Relaxed crystal structures

Ba3Sn2O5S2 (I4/mmm), relaxed in r2SCAN+rVV10:
{"group": "I4/mmm", "cell": {"a": 4.259, "c": 23.54}, "sites": [["Ba", "2b", 0, 0, 0.5], ["Ba", "4e", 0, 0, 0.331], ["Sn", "4e", 0, 0, 0.0861], ["O", "2a", 0, 0, 0], ["O", "8g", 0, 0.5, 0.0849], ["S", "4e", 0, 0, 0.1932]]}

Sr3Sn2O5S2 (I4/mmm), relaxed in r2SCAN+rVV10:
{"group": "I4/mmm", "cell": {"a": 4.13, "c": 23.011}, "sites": [["Sr", "2b", 0, 0, 0.5], ["Sr", "4e", 0, 0, 0.3306], ["Sn", "4e", 0, 0, 0.0874], ["O", "2a", 0, 0, 0], ["O", "8g", 0, 0.5, 0.0854], ["S", "4e", 0, 0, 0.1959]]}

Ra3Sn2O5S2 (I4/mmm), relaxed in r2SCAN+rVV10:
{"group": "I4/mmm", "cell": {"a": 4.344, "c": 23.868}, "sites": [["Ra", "2b", 0, 0, 0.5], ["Ra", "4e", 0, 0, 0.3312], ["Sn", "4e", 0, 0, 0.0853], ["O", "2a", 0, 0, 0], ["O", "8g", 0, 0.5, 0.0846], ["S", "4e", 0, 0, 0.1913]]}

Ba2SnO2S2 (I4/mmm), relaxed in r2SCAN+rVV10:
{"group": "I4/mmm", "cell": {"a": 4.35, "c": 15.335}, "sites": [["Ba", "4e", 0, 0, 0.3731], ["Sn", "2a", 0, 0, 0], ["O", "4c", 0, 0.5, 0], ["S", "4e", 0, 0, 0.1628]]}

BaSnO2S (P4/mmm), relaxed in r2SCAN+rVV10:
{"group": "P4/mmm", "cell": {"a": 4.218, "c": 4.958}, "sites": [["Ba", "1d", 0.5, 0.5, 0.5], ["Sn", "1a", 0, 0, 0], ["O", "2f", 0, 0.5, 0], ["S", "1b", 0, 0, 0.5]]}

Y2Sn2O5S2 (I4/mmm), relaxed in r2SCAN+rVV10:
{"group": "I4/mmm", "cell": {"a": 3.859, "c": 23.798}, "sites": [["Y", "4e", 0, 0, 0.3282], ["Sn", "4e", 0, 0, 0.0806], ["O", "2a", 0, 0, 0], ["O", "8g", 0, 0.5, 0.1075], ["S", "4e", 0, 0, 0.2068]]}

Ba3Sn2O5S2 (P4/mmm), relaxed in r2SCAN+rVV10:
{"group": "P4/mmm", "cell": {"a": 4.257, "c": 23.564}, "sites": [["Sn", "1a", 0, 0, 0], ["Sn", "1d", 0.5, 0.5, 0.5], ["Sn", "2h", 0.5, 0.5, 0.3282], ["Ba", "2h", 0.5, 0.5, 0.084], ["Ba", "2g", 0, 0, 0.2454], ["Ba", "2g", 0, 0, 0.4148], ["S", "2g", 0, 0, 0.1074], ["S", "2h", 0.5, 0.5, 0.2212], ["O", "2f", 0, 0.5, 0], ["O", "2e", 0, 0.5, 0.5], ["O", "4i", 0, 0.5, 0.3295], ["O", "2h", 0.5, 0.5, 0.4142]]}

Ba3Sn2O5S2 (I213), relaxed in r2SCAN+rVV10:
{"group": "I2_13", "cell": {"a": 10.192}, "sites": [["Ba", "12b", 0.4572, 0, 0.25], ["Sn", "8a", 0.1258, 0.1258, 0.1258], ["O", "12b", 0.1997, 0, 0.25], ["O", "8a", 1.0145, 1.0145, 1.0145], ["S", "8a", 0.2964, 0.2964, 0.2964]]}
